Relaxed surfaces of B10Ti4Nb2S2Sn (P-6m2)

Miller indices refer to the conventional cell with roughly a = 3.1 Å, c = 25.1 Å. A slab's termination, or an adsorbate's site, needn't be the most stable one. Unless it was free, the lattice is the bulk crystal's, which may come from another functional.

A (0001) slab with Sn beyond the crystal's formula (B10Nb2S2Sn2Ti4), relaxed in r2SCAN:
20
Lattice="3.0952 0 0 -1.5476 2.6805 0 0 0 39.8491" pbc="T T F"
Sn 0 1.787 7.287
S 0 1.787 10.244
Nb 0 0 11.912
B 1.548 0.894 13.582
B 0 1.787 13.573
Ti 0 0 15.135
B 1.548 0.894 16.745
B 0 1.787 16.737
Ti 0 0 18.331
B 1.548 0.894 19.925
B 0 1.787 19.925
Ti 0 0 21.519
B 1.548 0.894 23.104
B 0 1.787 23.112
Ti 0 0 24.714
B 1.548 0.894 26.267
B 0 1.787 26.277
Nb 0 0 27.937
S 0 1.787 29.605
Sn 0 1.787 32.562

A (0001) slab with B10Nb2S2Ti4 beyond the crystal's formula (B20Nb4S4SnTi8), relaxed in r2SCAN:
37
Lattice="3.0952 0 0 -1.5476 2.6805 0 0 0 59.206" pbc="T T F"
S 0 1.787 7.375
Nb 0 0 9.042
B 1.548 0.894 10.705
B 0 1.787 10.71
Ti 0 0 12.266
B 1.548 0.894 13.875
B 0 1.787 13.871
Ti 0 0 15.463
B 1.548 0.894 17.056
B 0 1.787 17.057
Ti 0 0 18.651
B 1.548 0.894 20.234
B 0 1.787 20.246
Ti 0 0 21.847
B 1.548 0.894 23.39
B 0 1.787 23.416
Nb 0 0 25.076
S 0 1.787 26.74
Sn 0 1.787 29.603
S 0 1.787 32.466
Nb 0 0 34.13
B 1.548 0.894 35.816
B 0 1.787 35.79
Ti 0 0 37.359
B 1.548 0.894 38.972
B 0 1.787 38.96
Ti 0 0 40.555
B 1.548 0.894 42.15
B 0 1.787 42.149
Ti 0 0 43.743
B 1.548 0.894 45.331
B 0 1.787 45.335
Ti 0 0 46.94
B 1.548 0.894 48.501
B 0 1.787 48.496
Nb 0 0 50.164
S 0 1.787 51.831
